Relaxed structures: Fm-3m BaO(100) on Pnnm FeAs2(010)

2 cells of BaO(100) on 2 of FeAs2(010), with [010] along [100]; the film is strained by +3.8% and −5.0% in the plane and +0.9% along its normal. The learned potential PET-MAD placed the film on the substrate, for up to three pairs of terminations. DFT then relaxed up to 6 Å on each side of the interface, with the rest of the substrate held and the rest of the film rigid, and the same atoms of each slab alone.

The interface (32 As, 14 Ba, 16 Fe and 14 O atoms), relaxed in r2SCAN+rVV10:
76
Lattice="0 5.2411 0 -5.7271 0 0 0 0 56" pbc="T T F"
As -5.724 4.291 6.813
As -2.861 4.291 6.813
Fe -4.296 2.688 7.772
Fe -1.433 2.688 7.772
As -5.722 0.962 8.456
As -2.859 0.962 8.456
As -4.294 3.563 9.844
As -1.43 3.563 9.844
Fe -5.724 0.005 10.632
Fe -2.861 0.005 10.632
As -4.293 1.667 11.449
As -1.43 1.667 11.449
As -2.864 4.306 12.769
As 0 4.306 12.769
Fe -4.295 2.621 13.587
Fe -1.432 2.621 13.587
As -2.864 0.936 14.405
As 0 0.936 14.405
As -4.295 3.556 15.745
As -1.432 3.556 15.745
Fe -2.864 0 16.563
Fe 0 0 16.563
As -4.295 1.685 17.381
As -1.432 1.685 17.381
As -2.864 4.306 18.721
As 0 4.306 18.721
Fe -4.295 2.621 19.539
Fe -1.432 2.621 19.539
As -2.864 0.936 20.357
As 0 0.936 20.357
As -4.295 3.556 21.697
As -1.432 3.556 21.697
Fe -2.864 0 22.515
Fe 0 0 22.515
As -4.295 1.685 23.333
As -1.432 1.685 23.333
As -2.865 4.298 24.673
As -0.001 4.294 24.667
Fe -4.296 2.621 25.495
Fe -1.434 2.623 25.493
As -2.865 0.947 26.293
As -0.002 0.942 26.28
As -4.295 3.557 27.686
As -1.438 3.558 27.681
Fe -0.003 0.052 28.339
Fe -2.868 0.064 28.359
As -4.319 1.64 29.371
As -1.415 1.651 29.36
Ba -5.646 3.534 32.362
Ba -2.789 0.95 32.502
O -0.159 0.903 32.743
O -3.07 3.584 32.717
Ba -5.645 0.936 35.27
O -2.881 0.953 35.3
Ba -2.783 3.57 35.27
O -0.038 3.553 35.275
O -5.703 0.946 38.087
Ba -2.839 0.946 38.087
Ba -5.703 3.566 38.087
O -2.839 3.566 38.087
Ba -5.703 0.946 40.869
O -2.839 0.946 40.869
O -5.703 3.566 40.869
Ba -2.839 3.566 40.869
O -5.703 0.946 43.651
Ba -2.839 0.946 43.651
Ba -5.703 3.566 43.651
O -2.839 3.566 43.651
Ba -5.694 0.946 46.446
Ba -2.83 3.567 46.446
O -2.868 0.947 46.516
O -0.004 3.567 46.516
O -5.71 0.937 49.047
O -2.846 3.557 49.047
Ba -2.842 0.942 49.206
Ba -5.705 3.563 49.206

The strained slab of Fm-3m BaO(100) alone (14 Ba and 14 O atoms), relaxed in r2SCAN+rVV10:
28
Lattice="0 5.2411 0 -5.7271 0 0 0 0 30.24" pbc="T T F"
Ba -2.79 0.981 6.803
Ba -5.654 3.602 6.802
O -0.188 0.982 6.949
O -3.052 3.602 6.95
O -2.909 0.982 9.466
O -0.048 3.602 9.467
Ba -5.646 0.982 9.551
Ba -2.783 3.602 9.55
O -5.707 0.984 12.343
Ba -2.844 0.984 12.343
Ba -5.707 3.604 12.343
O -2.844 3.604 12.343
Ba -5.707 0.984 15.125
O -2.844 0.984 15.125
O -5.707 3.604 15.125
Ba -2.844 3.604 15.125
O -5.707 0.984 17.907
Ba -2.844 0.984 17.907
Ba -5.707 3.604 17.907
O -2.844 3.604 17.907
Ba -5.698 0.984 20.702
Ba -2.835 3.605 20.702
O -2.872 0.985 20.773
O -0.008 3.605 20.773
O -5.714 0.975 23.304
O -2.851 3.595 23.304
Ba -2.846 0.98 23.462
Ba -5.71 3.601 23.462
